Relaxed structures: F-43m LiZnP(110) on P4mm BaTiO3(110)

1 cell of LiZnP(110) on 1 of BaTiO3(110), with [1-10] along [001]; the film is strained by +0.4% and −1.2% in the plane and +0.3% along its normal. The learned potential PET-MAD placed the film on the substrate, for up to three pairs of terminations. DFT then relaxed up to 6 Å on each side of the interface, with the rest of the substrate held and the rest of the film rigid, and the same atoms of each slab alone.

The interface (7 Ba, 11 Li, 21 O, 11 P, 7 Ti and 11 Zn atoms), relaxed in r2SCAN+rVV10:
68
Lattice="4.0379 0 0 0 5.6231 0 0 0 56" pbc="T T F"
O 1.973 1.396 7.31
Ba 4.036 5.618 8.331
O 3.964 2.929 8.493
Ti 2.059 2.592 8.574
O 1.956 4.353 9.817
O 1.985 1.456 9.981
Ba 0.016 2.79 11.33
Ti 2.103 5.542 11.287
O 3.947 5.612 11.285
O 1.974 1.406 12.712
O 1.974 4.217 12.712
Ba 0.013 0 14.118
Ti 2.087 2.812 14.118
O 3.953 2.812 14.118
O 1.974 1.406 15.524
O 1.974 4.217 15.524
Ti 2.087 0 16.93
O 3.953 0 16.93
Ba 0.013 2.812 16.93
O 1.974 1.406 18.336
O 1.974 4.217 18.336
Ba 0.013 0 19.741
Ti 2.087 2.812 19.741
O 3.953 2.812 19.741
O 1.967 1.438 21.157
O 1.978 4.239 21.192
Ba 0.014 2.836 22.536
O 3.942 0.039 22.563
Ti 2.097 5.602 22.55
O 1.976 1.484 23.954
O 1.947 4.396 24.067
O 3.937 2.94 25.237
Ti 2.096 2.746 25.27
Ba 0.002 0.113 25.447
O 1.941 1.698 26.757
Li 1.944 0.399 28.182
P 3.942 4.408 28.317
Zn 1.921 3.11 28.41
Zn 3.944 0.168 30.296
P 1.924 1.585 30.342
Li 3.942 3.008 30.324
Li 1.926 0.188 32.34
Zn 1.926 3.002 32.342
P 3.945 4.401 32.366
Zn 3.945 0.177 34.368
P 1.926 1.583 34.368
Li 3.945 2.989 34.368
Li 1.926 0.177 36.386
Zn 1.926 2.989 36.386
P 3.945 4.394 36.386
Zn 3.945 0.177 38.404
P 1.926 1.583 38.404
Li 3.945 2.989 38.404
Li 1.926 0.177 40.422
Zn 1.926 2.989 40.422
P 3.945 4.394 40.422
Zn 3.945 0.177 42.441
P 1.926 1.583 42.441
Li 3.945 2.989 42.441
Li 1.926 0.182 44.447
Zn 1.926 2.999 44.439
P 3.945 4.4 44.435
Li 3.944 2.949 46.399
Zn 3.946 0.131 46.492
P 1.926 1.548 46.492
Zn 1.925 3.332 48.059
P 3.945 4.416 48.504
Li 1.924 0.265 48.691

The strained slab of F-43m LiZnP(110) alone (11 Li, 11 P and 11 Zn atoms), relaxed in r2SCAN+rVV10:
33
Lattice="4.0379 0 0 0 5.6231 0 0 0 33.6" pbc="T T F"
Li 1.93 0.286 6.468
P 3.95 4.411 6.674
Zn 1.931 3.339 7.152
Zn 3.95 0.136 8.687
P 1.931 1.55 8.711
Li 3.951 2.958 8.784
Li 1.931 0.186 10.749
Zn 1.931 2.998 10.764
P 3.95 4.396 10.763
Zn 3.951 0.175 12.767
P 1.932 1.581 12.767
Li 3.951 2.986 12.767
Li 1.932 0.175 14.785
Zn 1.932 2.986 14.785
P 3.951 4.392 14.785
Zn 3.951 0.175 16.803
P 1.932 1.581 16.803
Li 3.951 2.986 16.803
Li 1.932 0.175 18.821
Zn 1.932 2.986 18.821
P 3.951 4.392 18.821
Zn 3.951 0.175 20.839
P 1.932 1.581 20.839
Li 3.951 2.986 20.839
Li 1.932 0.179 22.846
Zn 1.931 2.997 22.838
P 3.951 4.398 22.833
Li 3.95 2.947 24.798
Zn 3.952 0.129 24.891
P 1.932 1.545 24.89
Zn 1.931 3.33 26.458
P 3.951 4.413 26.902
Li 1.93 0.263 27.089
